Relaxed structures: RaFeTeO6

One point defect at a time was put into RaFeTeO6: O vacancy; Fe interstitial; F interstitial. The perfect cell has 27 atoms. Its lattice was held, and the atoms relaxed.

RaFeTeO6 (P312), spin-polarized, relaxed in r2SCAN:
{"group": "P312", "cell": {"a": 5.106, "c": 5.982}, "sites": [["Fe", "1d", "1/3", "2/3", 0.5], ["O", "6l", 0.0071, 0.3968, 0.6818], ["Ra", "1a", 0, 0, 0], ["Te", "1f", "2/3", "1/3", 0.5]]}

RaFeTeO6 (P312), spin-polarized, relaxed in PBEsol:
{"group": "P312", "cell": {"a": 5.11, "c": 5.904}, "sites": [["Fe", "1d", "1/3", "2/3", 0.5], ["O", "6l", 0.0112, 0.3999, 0.6857], ["Ra", "1a", 0, 0, 0], ["Te", "1f", "2/3", "1/3", 0.5]]}

RaFeTeO6 (P312), spin-polarized, relaxed in r2SCAN+rVV10 (doubtful):
{"group": "P312", "cell": {"a": 5.172, "c": 5.914}, "sites": [["Fe", "1d", "1/3", "2/3", 0.5], ["O", "6l", 0.3951, 0.0014, 0.6862], ["Ra", "1a", 0, 0, 0], ["Te", "1f", "2/3", "1/3", 0.5]]}

A neutral Fe interstitial in RaFeTeO6 (P312), 27-atom cell, spin-polarized, relaxed in r2SCAN:
{"group": "R32", "cell": {"a": 8.845, "c": 17.947}, "sites": [["Fe", "3b", 0, 0, 0.5], ["Fe", "9d", 0, 0.6668, 0], ["O", "18f", 0.0702, 0.8702, 0.9385], ["O", "18f", 0.0722, 0.8791, 0.5903], ["O", "18f", 0.0748, 0.876, 0.2776], ["Ra", "9e", 0, 0.3702, 0.5], ["Te", "3a", 0, 0, 0], ["Te", "6c", 0, 0, 0.3404]]}

A neutral Fe interstitial in RaFeTeO6 (P312), 27-atom cell, spin-polarized, relaxed in PBEsol (doubtful):
{"group": "R32", "cell": {"a": 8.851, "c": 17.712}, "sites": [["Fe", "3b", 0, 0, 0.5], ["Fe", "9d", 0, 0.6635, 0], ["O", "18f", 0.0638, 0.8661, 0.5955], ["O", "18f", 0.0706, 0.8635, 0.939], ["O", "18f", 0.0716, 0.8654, 0.2735], ["Ra", "9e", 0, 0.3641, 0.5], ["Te", "3a", 0, 0, 0], ["Te", "6c", 0, 0, 0.3357]]}

A neutral Fe interstitial in RaFeTeO6 (P312), 27-atom cell, spin-polarized, relaxed in r2SCAN+rVV10:
{"group": "R32", "cell": {"a": 8.958, "c": 17.742}, "sites": [["Fe", "3a", 0, 0, 0], ["Fe", "9e", 0, 0.6673, 0.5], ["O", "18f", 0.0677, 0.8697, 0.4376], ["O", "18f", 0.0703, 0.88, 0.0894], ["O", "18f", 0.0725, 0.8748, 0.777], ["Ra", "9d", 0, 0.3697, 0], ["Te", "3b", 0, 0, 0.5], ["Te", "6c", 0, 0, 0.1606]]}

A neutral F interstitial in RaFeTeO6 (P312), 27-atom cell, spin-polarized, relaxed in r2SCAN:
{"group": "R32", "cell": {"a": 8.845, "c": 17.947}, "sites": [["F", "3b", 0, 0, 0.5], ["Fe", "9d", 0, 0.6697, 0], ["O", "18f", 0.0698, 0.8642, 0.9389], ["O", "18f", 0.0736, 0.8641, 0.271], ["O", "18f", 0.0805, 0.8686, 0.6131], ["Ra", "9e", 0, 0.3103, 0.5], ["Te", "3a", 0, 0, 0], ["Te", "6c", 0, 0, 0.3292]]}

A neutral F interstitial in RaFeTeO6 (P312), 27-atom cell, spin-polarized, relaxed in PBEsol:
{"group": "R32", "cell": {"a": 8.851, "c": 17.712}, "sites": [["F", "3b", 0, 0, 0.5], ["Fe", "9d", 0, 0.6696, 0], ["O", "18f", 0.0699, 0.8624, 0.9376], ["O", "18f", 0.0732, 0.8626, 0.2703], ["O", "18f", 0.0797, 0.8661, 0.6114], ["Ra", "9e", 0, 0.3108, 0.5], ["Te", "3a", 0, 0, 0], ["Te", "6c", 0, 0, 0.3299]]}

A neutral F interstitial in RaFeTeO6 (P312), 27-atom cell, spin-polarized, relaxed in r2SCAN+rVV10:
{"group": "R32", "cell": {"a": 8.958, "c": 17.742}, "sites": [["F", "3a", 0, 0, 0], ["Fe", "9e", 0, 0.6697, 0.5], ["O", "18f", 0.0681, 0.8635, 0.4383], ["O", "18f", 0.072, 0.864, 0.7707], ["O", "18f", 0.0779, 0.8668, 0.1123], ["Ra", "9d", 0, 0.3102, 0], ["Te", "3b", 0, 0, 0.5], ["Te", "6c", 0, 0, 0.1704]]}
